Relaxed structures from a DFT study of interstitial F at the coincidence interface of Si-terminated CoSi2(111) with Ru(0001)

They can include metastable forms and reference structures, such as a clean host or a free molecule. Learned potentials proposed many of the starting structures, and made any amorphous part.

A slab (Co35FRu52Si70), relaxed in r2SCAN with the first 34 atoms held:
158
Lattice="9.3964 3.255 0 -7.5171 6.51 0 0 0 34.78" pbc="T T F"
Ru 3.912 2.855 12.574
Ru 2.38 4.944 12.574
Ru 4.955 5.226 12.574
Ru -1.651 2.217 12.725
Ru 1.214 2.445 12.683
Ru 6.659 3.095 12.683
Ru -4.788 6.826 12.725
Ru 0.772 7.237 12.725
Ru 3.374 7.486 12.683
Ru -3.25 4.467 12.837
Ru -0.377 4.727 12.837
Ru -2.039 7.086 12.837
Ru 9.387 3.257 13.3
Si -0.111 2.362 14.631
Si -5.432 5.419 14.631
Si -1.889 5.427 14.641
Si -0.124 8.499 14.631
Si 3.792 1.951 14.658
Si 1.656 5.5 14.658
Si 5.798 5.575 14.658
Co 3.749 4.342 14.96
Co 1.771 1.116 15.12
Co 7.531 4.242 15.12
Co 1.944 7.668 15.12
Co -3.706 4.341 15.526
Co -0.04 4.396 15.526
Co -1.921 7.544 15.526
Si 1.897 3.27 16.08
Si 5.603 3.274 16.08
Si 9.387 3.257 16.092
Si 3.747 6.482 16.08
Si -1.857 3.215 16.226
Si -3.821 6.505 16.226
Si 0.011 6.56 16.226
F 1.177 2.501 4.876
Ru 1.297 0.942 6.499
Ru -3.06 2.954 6.514
Ru -0.277 3.152 6.519
Ru 2.422 3.403 6.496
Ru 5.218 3.682 6.503
Ru 7.913 3.896 6.511
Ru -4.632 5.163 6.518
Ru -1.897 5.429 6.524
Ru 0.832 5.717 6.525
Ru 3.62 5.941 6.501
Ru -3.418 7.641 6.526
Ru -0.723 7.928 6.521
Ru 2.003 8.169 6.505
Ru -1.598 2.259 8.529
Ru 3.914 2.744 8.503
Ru 6.671 2.994 8.522
Ru 2.288 5.005 8.503
Ru 5.064 5.284 8.515
Ru -4.782 6.745 8.53
Ru 0.708 7.268 8.541
Ru 3.455 7.542 8.517
Ru 1.876 9.761 8.524
Ru 1.127 2.479 8.551
Ru -3.187 4.536 8.564
Ru -0.472 4.746 8.552
Ru -2.011 6.991 8.564
Ru 2.437 3.399 10.539
Ru 5.227 3.672 10.542
Ru 3.586 5.958 10.541
Ru -3.037 2.959 10.634
Ru 0.824 5.66 10.636
Ru -3.451 7.662 10.634
Ru 1.264 0.89 10.659
Ru -0.3 3.171 10.678
Ru 7.98 3.916 10.664
Ru -4.643 5.182 10.681
Ru -1.884 5.428 10.723
Ru -0.729 7.937 10.685
Ru 2.002 8.219 10.659
Si 3.747 4.341 17.513
Si 1.847 1.095 17.562
Si 7.508 4.317 17.562
Si 1.888 7.61 17.562
Si -3.769 4.336 17.752
Si -0.008 4.344 17.752
Si -1.895 7.597 17.752
Co 1.915 3.24 18.366
Co 5.614 3.303 18.368
Co 9.385 3.255 18.36
Co 3.712 6.476 18.368
Co -1.885 3.209 18.473
Co -3.812 6.528 18.473
Co 0.026 6.537 18.473
Si 0.026 2.155 19.181
Si 3.766 2.189 19.204
Si -5.679 5.399 19.182
Si -1.89 5.424 19.213
Si 1.878 5.396 19.203
Si 5.599 5.43 19.204
Si -0.018 8.718 19.182
Si 1.876 3.248 20.703
Si 5.626 3.263 20.704
Si 9.385 3.252 20.693
Si 3.738 6.502 20.704
Si -1.891 3.25 20.76
Si -3.773 6.508 20.76
Si -0.011 6.51 20.76
Co -0.001 2.159 21.475
Co 3.754 2.173 21.496
Co -5.662 5.414 21.476
Co -1.892 5.421 21.503
Co 1.868 5.411 21.495
Co 5.615 5.425 21.497
Co -0.013 8.69 21.477
Si 1.87 1.075 22.241
Si 3.745 4.335 22.25
Si 7.505 4.341 22.242
Si 1.86 7.588 22.242
Si -3.78 4.337 22.25
Si -0.011 4.327 22.25
Si -1.887 7.596 22.25
Si -0.009 2.16 23.785
Si 3.75 2.162 23.798
Si -5.655 5.414 23.786
Si -1.893 5.417 23.801
Si 1.865 5.413 23.798
Si 5.622 5.42 23.799
Si -0.013 8.678 23.786
Co 1.87 1.073 24.544
Co 7.505 4.337 24.545
Co 1.861 7.584 24.545
Co -3.775 4.334 24.552
Co -0.014 4.327 24.552
Co 3.745 4.33 24.551
Co -1.887 7.587 24.552
Si -1.894 3.247 25.341
Si 1.867 3.241 25.334
Si 5.629 3.246 25.334
Si -3.767 6.5 25.34
Si -0.013 6.496 25.341
Si 3.743 6.501 25.334
Si 1.867 9.754 25.326
Si 1.867 1.074 26.849
Si 7.504 4.332 26.849
Si 1.863 7.584 26.849
Si -3.772 4.331 26.853
Si -0.016 4.33 26.853
Si 3.745 4.33 26.855
Si -1.892 7.584 26.853
Co -1.893 3.243 27.629
Co 1.867 3.242 27.62
Co 5.626 3.245 27.619
Co -3.772 6.499 27.628
Co -0.013 6.498 27.629
Co 3.744 6.498 27.619
Co 1.866 9.754 27.613
Si -0.013 2.157 28.275
Si 3.747 2.159 28.276
Si -5.653 5.413 28.274
Si -1.893 5.413 28.282
Si 1.865 5.412 28.277
Si 5.623 5.414 28.276
Si -0.012 8.669 28.275

A slab (Co35FRu52Si70), relaxed in r2SCAN with the first 34 atoms held:
158
Lattice="9.3964 3.255 0 -7.5171 6.51 0 0 0 34.78" pbc="T T F"
Ru 3.912 2.855 12.574
Ru 2.38 4.944 12.574
Ru 4.955 5.226 12.574
Ru -1.651 2.217 12.725
Ru 1.214 2.445 12.683
Ru 6.659 3.095 12.683
Ru -4.788 6.826 12.725
Ru 0.772 7.237 12.725
Ru 3.374 7.486 12.683
Ru -3.25 4.467 12.837
Ru -0.377 4.727 12.837
Ru -2.039 7.086 12.837
Ru 9.387 3.257 13.3
Si -0.111 2.362 14.631
Si -5.432 5.419 14.631
Si -1.889 5.427 14.641
Si -0.124 8.499 14.631
Si 3.792 1.951 14.658
Si 1.656 5.5 14.658
Si 5.798 5.575 14.658
Co 3.749 4.342 14.96
Co 1.771 1.116 15.12
Co 7.531 4.242 15.12
Co 1.944 7.668 15.12
Co -3.706 4.341 15.526
Co -0.04 4.396 15.526
Co -1.921 7.544 15.526
Si 1.897 3.27 16.08
Si 5.603 3.274 16.08
Si 9.387 3.257 16.092
Si 3.747 6.482 16.08
Si -1.857 3.215 16.226
Si -3.821 6.505 16.226
Si 0.011 6.56 16.226
F 8.003 3.871 4.553
Ru 1.334 0.896 6.511
Ru -3.051 2.971 6.525
Ru -0.301 3.207 6.524
Ru 2.455 3.42 6.501
Ru 5.172 3.663 6.509
Ru 7.949 3.931 6.487
Ru -4.629 5.181 6.523
Ru -1.883 5.425 6.527
Ru 0.843 5.664 6.515
Ru 3.593 5.931 6.501
Ru -3.466 7.666 6.522
Ru -0.742 7.895 6.524
Ru 2.039 8.164 6.51
Ru -1.592 2.254 8.534
Ru 1.124 2.485 8.516
Ru 3.909 2.738 8.514
Ru 6.677 2.994 8.509
Ru 9.383 3.26 8.526
Ru 2.28 5.003 8.517
Ru 5.056 5.283 8.513
Ru -4.778 6.755 8.539
Ru 0.708 7.264 8.54
Ru 3.455 7.543 8.517
Ru -3.187 4.532 8.562
Ru -0.462 4.748 8.561
Ru -2.008 6.994 8.56
Ru 2.427 3.391 10.545
Ru 5.234 3.675 10.539
Ru 3.591 5.959 10.546
Ru -3.038 2.959 10.632
Ru 0.822 5.667 10.638
Ru -3.445 7.657 10.637
Ru 1.264 0.892 10.656
Ru -0.297 3.165 10.679
Ru 7.975 3.917 10.657
Ru -4.642 5.179 10.685
Ru -1.89 5.428 10.726
Ru -0.728 7.941 10.681
Ru 2.004 8.219 10.657
Si 3.748 4.343 17.513
Si 1.848 1.097 17.562
Si 7.508 4.319 17.562
Si 1.888 7.612 17.562
Si -3.768 4.338 17.752
Si -0.007 4.346 17.752
Si -1.894 7.599 17.752
Co 1.916 3.243 18.367
Co 5.615 3.305 18.368
Co 9.385 3.257 18.36
Co 3.712 6.478 18.368
Co -1.884 3.211 18.473
Co -3.811 6.53 18.473
Co 0.027 6.539 18.473
Si 0.027 2.157 19.181
Si 3.766 2.192 19.204
Si -5.678 5.402 19.182
Si -1.89 5.426 19.213
Si 1.878 5.398 19.203
Si 5.6 5.432 19.204
Si -0.018 8.72 19.182
Si 1.877 3.252 20.703
Si 5.627 3.267 20.704
Si 9.386 3.256 20.693
Si 3.739 6.506 20.704
Si -1.89 3.254 20.76
Si -3.772 6.512 20.76
Si -0.01 6.514 20.761
Co 0.001 2.164 21.475
Co 3.755 2.178 21.496
Co -5.661 5.418 21.476
Co -1.891 5.426 21.503
Co 1.87 5.415 21.496
Co 5.616 5.429 21.497
Co -0.012 8.694 21.477
Si 1.872 1.079 22.241
Si 3.746 4.34 22.25
Si 7.507 4.346 22.242
Si 1.861 7.593 22.242
Si -3.779 4.342 22.25
Si -0.01 4.331 22.25
Si -1.886 7.6 22.251
Si -0.007 2.165 23.785
Si 3.751 2.168 23.798
Si -5.654 5.42 23.786
Si -1.891 5.423 23.801
Si 1.866 5.419 23.798
Si 5.624 5.425 23.799
Si -0.012 8.683 23.786
Co 1.871 1.079 24.544
Co 7.506 4.343 24.545
Co 1.863 7.59 24.545
Co -3.774 4.34 24.552
Co -0.013 4.332 24.552
Co 3.747 4.336 24.551
Co -1.886 7.593 24.552
Si 1.868 3.246 25.334
Si -1.892 3.252 25.341
Si 5.631 3.252 25.334
Si -3.766 6.506 25.34
Si -0.011 6.502 25.341
Si 3.745 6.506 25.334
Si 1.869 9.76 25.326
Si 1.868 1.08 26.849
Si 7.505 4.338 26.849
Si 1.865 7.591 26.849
Si -3.77 4.338 26.853
Si -0.014 4.336 26.853
Si 3.746 4.336 26.855
Si -1.891 7.59 26.853
Co -1.892 3.249 27.629
Co 1.868 3.248 27.62
Co 5.627 3.251 27.619
Co -3.77 6.505 27.627
Co -0.012 6.504 27.629
Co 3.745 6.505 27.619
Co 1.868 9.76 27.612
Si -0.011 2.163 28.275
Si 3.748 2.165 28.276
Si -5.651 5.42 28.274
Si -1.891 5.42 28.282
Si 1.867 5.419 28.277
Si 5.625 5.421 28.276
Si -0.011 8.676 28.275

A slab (Co35FRu52Si70), relaxed in r2SCAN with the first 34 atoms held:
158
Lattice="9.3964 3.255 0 -7.5171 6.51 0 0 0 34.78" pbc="T T F"
Ru 3.912 2.855 12.574
Ru 2.38 4.944 12.574
Ru 4.955 5.226 12.574
Ru -1.651 2.217 12.725
Ru 1.214 2.445 12.683
Ru 6.659 3.095 12.683
Ru -4.788 6.826 12.725
Ru 0.772 7.237 12.725
Ru 3.374 7.486 12.683
Ru -3.25 4.467 12.837
Ru -0.377 4.727 12.837
Ru -2.039 7.086 12.837
Ru 9.387 3.257 13.3
Si -0.111 2.362 14.631
Si -5.432 5.419 14.631
Si -1.889 5.427 14.641
Si -0.124 8.499 14.631
Si 3.792 1.951 14.658
Si 1.656 5.5 14.658
Si 5.798 5.575 14.658
Co 3.749 4.342 14.96
Co 1.771 1.116 15.12
Co 7.531 4.242 15.12
Co 1.944 7.668 15.12
Co -3.706 4.341 15.526
Co -0.04 4.396 15.526
Co -1.921 7.544 15.526
Si 1.897 3.27 16.08
Si 5.603 3.274 16.08
Si 9.387 3.257 16.092
Si 3.747 6.482 16.08
Si -1.857 3.215 16.226
Si -3.821 6.505 16.226
Si 0.011 6.56 16.226
F 2.615 1.829 4.868
Ru 1.328 0.922 6.507
Ru -3.037 2.942 6.518
Ru -0.346 3.19 6.524
Ru 2.453 3.368 6.506
Ru 5.247 3.707 6.508
Ru 7.934 3.936 6.503
Ru -4.629 5.139 6.525
Ru -1.873 5.41 6.521
Ru 0.828 5.694 6.515
Ru 3.611 5.952 6.503
Ru -3.492 7.694 6.516
Ru -0.702 7.921 6.515
Ru 1.995 8.165 6.503
Ru -1.588 2.255 8.545
Ru 1.113 2.489 8.525
Ru 3.924 2.746 8.523
Ru 6.679 2.995 8.515
Ru 9.388 3.255 8.515
Ru 2.279 5.004 8.495
Ru 5.059 5.284 8.518
Ru -4.772 6.743 8.549
Ru -2.011 6.999 8.542
Ru 0.709 7.27 8.537
Ru 3.455 7.546 8.517
Ru -3.184 4.539 8.566
Ru -0.471 4.751 8.561
Ru 2.435 3.4 10.537
Ru 5.235 3.674 10.544
Ru 3.584 5.957 10.542
Ru -3.039 2.964 10.638
Ru 0.824 5.662 10.634
Ru -3.443 7.661 10.63
Ru 1.265 0.895 10.655
Ru -0.294 3.17 10.683
Ru 7.983 3.913 10.664
Ru -4.642 5.178 10.684
Ru -1.889 5.436 10.726
Ru -0.73 7.938 10.683
Ru 2.006 8.22 10.662
Si 3.748 4.343 17.512
Si 1.848 1.097 17.562
Si 7.508 4.319 17.562
Si 1.888 7.611 17.562
Si -3.768 4.338 17.752
Si -0.008 4.346 17.752
Si -1.895 7.598 17.752
Co 1.916 3.243 18.367
Co 5.615 3.305 18.368
Co 9.385 3.257 18.36
Co 3.712 6.478 18.368
Co -1.884 3.211 18.473
Co -3.812 6.529 18.473
Co 0.026 6.539 18.473
Si 0.027 2.157 19.181
Si 3.766 2.191 19.204
Si -5.679 5.401 19.182
Si -1.89 5.426 19.213
Si 1.878 5.398 19.203
Si 5.6 5.432 19.205
Si -0.018 8.719 19.182
Si 1.877 3.251 20.703
Si 5.627 3.266 20.704
Si 9.386 3.255 20.693
Si 3.739 6.505 20.704
Si -1.89 3.253 20.76
Si -3.772 6.511 20.76
Si -0.01 6.512 20.761
Co 0 2.163 21.475
Co 3.755 2.176 21.496
Co -5.661 5.417 21.476
Co -1.891 5.424 21.503
Co 1.869 5.414 21.495
Co 5.616 5.428 21.497
Co -0.012 8.693 21.477
Si 1.871 1.078 22.241
Si 3.746 4.338 22.25
Si 7.506 4.345 22.242
Si 1.861 7.591 22.242
Si -3.779 4.34 22.25
Si -0.01 4.33 22.25
Si -1.886 7.599 22.251
Si -0.008 2.164 23.785
Si 3.751 2.166 23.798
Si -5.654 5.418 23.786
Si -1.891 5.421 23.801
Si 1.866 5.417 23.798
Si 5.623 5.424 23.799
Si -0.012 8.682 23.786
Co 1.871 1.077 24.544
Co 7.506 4.341 24.545
Co 1.862 7.588 24.545
Co -3.774 4.338 24.552
Co -0.013 4.331 24.552
Co 3.747 4.334 24.551
Co -1.886 7.591 24.552
Si 1.868 3.245 25.334
Si 5.63 3.25 25.334
Si -1.892 3.251 25.341
Si -3.766 6.504 25.34
Si -0.011 6.5 25.341
Si 3.745 6.505 25.334
Si 1.868 9.758 25.327
Si 1.868 1.078 26.849
Si 7.505 4.336 26.849
Si 1.865 7.589 26.849
Si -3.77 4.336 26.853
Si -0.014 4.334 26.853
Si 3.746 4.334 26.855
Si -1.891 7.588 26.853
Co -1.892 3.247 27.629
Co 1.868 3.246 27.62
Co 5.627 3.249 27.619
Co -3.77 6.503 27.628
Co -0.012 6.502 27.629
Co 3.745 6.503 27.619
Co 1.868 9.758 27.613
Si -0.011 2.161 28.275
Si 3.748 2.163 28.276
Si -5.651 5.418 28.274
Si -1.892 5.418 28.282
Si 1.867 5.417 28.277
Si 5.625 5.419 28.276
Si -0.011 8.674 28.275

A slab (Co35FRu52Si70, net moment 2 μB), relaxed in r2SCAN with the first 34 atoms held:
158
Lattice="9.3964 3.255 0 -7.5171 6.51 0 0 0 34.78" pbc="T T F"
Ru 3.912 2.855 12.574
Ru 2.38 4.944 12.574
Ru 4.955 5.226 12.574
Ru -1.651 2.217 12.725
Ru 1.214 2.445 12.683
Ru 6.659 3.095 12.683
Ru -4.788 6.826 12.725
Ru 0.772 7.237 12.725
Ru 3.374 7.486 12.683
Ru -3.25 4.467 12.837
Ru -0.377 4.727 12.837
Ru -2.039 7.086 12.837
Ru 9.387 3.257 13.3
Si -0.111 2.362 14.631
Si -5.432 5.419 14.631
Si -1.889 5.427 14.641
Si -0.124 8.499 14.631
Si 3.792 1.951 14.658
Si 1.656 5.5 14.658
Si 5.798 5.575 14.658
Co 3.749 4.342 14.96
Co 1.771 1.116 15.12
Co 7.531 4.242 15.12
Co 1.944 7.668 15.12
Co -3.706 4.341 15.526
Co -0.04 4.396 15.526
Co -1.921 7.544 15.526
Si 1.897 3.27 16.08
Si 5.603 3.274 16.08
Si 9.387 3.257 16.092
Si 3.747 6.482 16.08
Si -1.857 3.215 16.226
Si -3.821 6.505 16.226
Si 0.011 6.56 16.226
Ru 1.298 0.908 6.505
Ru -3.039 2.942 6.517
Ru -0.306 3.17 6.52
Ru 2.449 3.412 6.503
Ru 5.206 3.676 6.503
Ru 7.95 3.931 6.504
Ru -4.63 5.182 6.52
Ru -1.886 5.424 6.523
Ru 0.841 5.671 6.517
Ru 3.6 5.933 6.503
Ru -3.463 7.665 6.517
Ru -0.721 7.922 6.518
Ru 2.006 8.181 6.504
Ru -1.592 2.255 8.539
Ru 1.123 2.482 8.517
Ru 3.912 2.736 8.513
Ru 6.674 2.993 8.517
Ru 9.388 3.256 8.533
Ru 2.28 5.003 8.514
Ru 5.059 5.282 8.514
Ru -4.779 6.754 8.539
Ru 0.709 7.266 8.539
Ru 3.455 7.546 8.518
Ru -3.184 4.534 8.562
Ru -0.466 4.75 8.562
Ru -2.012 6.995 8.561
Ru 2.43 3.393 10.542
Ru 5.231 3.674 10.542
Ru 3.588 5.96 10.542
Ru -3.04 2.961 10.634
Ru 0.824 5.664 10.634
Ru -3.448 7.659 10.634
Ru 1.266 0.893 10.66
Ru -0.296 3.167 10.681
Ru 7.978 3.916 10.661
Ru -4.642 5.178 10.681
Ru -1.888 5.428 10.723
Ru -0.728 7.937 10.682
Ru 2.003 8.217 10.661
Si 3.749 4.342 17.512
Si 1.849 1.097 17.564
Si 7.509 4.319 17.564
Si 1.889 7.611 17.563
Si -3.763 4.338 17.754
Si -0.008 4.345 17.753
Si -1.893 7.598 17.753
Co 1.917 3.242 18.364
Co 5.614 3.304 18.367
Co 9.387 3.257 18.36
Co 3.715 6.478 18.363
Co -1.883 3.208 18.475
Co -3.809 6.531 18.473
Co 0.028 6.539 18.47
Si 0.029 2.157 19.183
Si 3.766 2.192 19.206
Si -5.678 5.401 19.173
Si -1.888 5.426 19.213
Si 1.881 5.397 19.192
Si 5.599 5.431 19.204
Si -0.017 8.721 19.176
Si -0.007 0.006 20.693
Si 1.879 3.245 20.7
Si 5.626 3.268 20.704
Si 3.748 6.506 20.698
Si -1.883 3.258 20.762
Si -3.761 6.518 20.761
Si -0.009 6.516 20.753
Co 0 2.167 21.483
Co 3.757 2.182 21.504
Co -5.647 5.427 21.468
Co -1.885 5.43 21.504
Co 1.874 5.406 21.477
Co 5.625 5.433 21.501
Co -0.013 8.699 21.473
Si 1.87 7.587 22.194
Si 1.88 1.085 22.257
Si -3.766 4.343 22.259
Si -0.006 4.341 22.259
Si 3.753 4.343 22.265
Si 7.504 4.35 22.263
Si -1.89 7.603 22.261
Si 0 2.212 23.771
Si 3.754 2.172 23.803
Si -5.627 5.403 23.762
Si -1.887 5.432 23.795
Si 1.874 5.384 23.771
Si 5.639 5.429 23.801
Si -0.027 8.669 23.766
Co 1.869 7.547 24.478
Co 1.861 1.079 24.59
Co -0.01 4.342 24.584
Co 3.757 4.346 24.573
Co 7.532 4.343 24.598
Co -3.775 4.353 24.574
Co -1.871 7.606 24.579
Si 1.875 9.748 25.03
Si -1.894 3.291 25.338
Si 1.878 3.285 25.347
Si 5.617 3.256 25.348
Si -3.739 6.507 25.335
Si -0.023 6.512 25.344
Si 3.767 6.515 25.338
Si 1.869 7.356 26.745
Si 2.056 1.184 26.825
Si 7.34 4.474 26.836
F 1.864 9.205 26.825
Si -3.769 4.356 26.875
Si -0.003 4.362 26.892
Si 3.744 4.358 26.895
Si -1.868 7.612 26.879
Co -1.879 3.263 27.649
Co -3.765 6.529 27.646
Co 1.861 3.208 27.665
Co 5.662 3.301 27.665
Co 0.038 6.559 27.688
Co 3.695 6.559 27.686
Si 3.813 2.209 28.304
Si 1.871 5.334 28.335
Si -1.874 5.446 28.294
Si 5.58 5.489 28.319
Si -0.023 2.24 28.39
Si -5.398 5.352 28.537
Si -0.245 8.609 28.552
Co 1.879 9.69 29.004
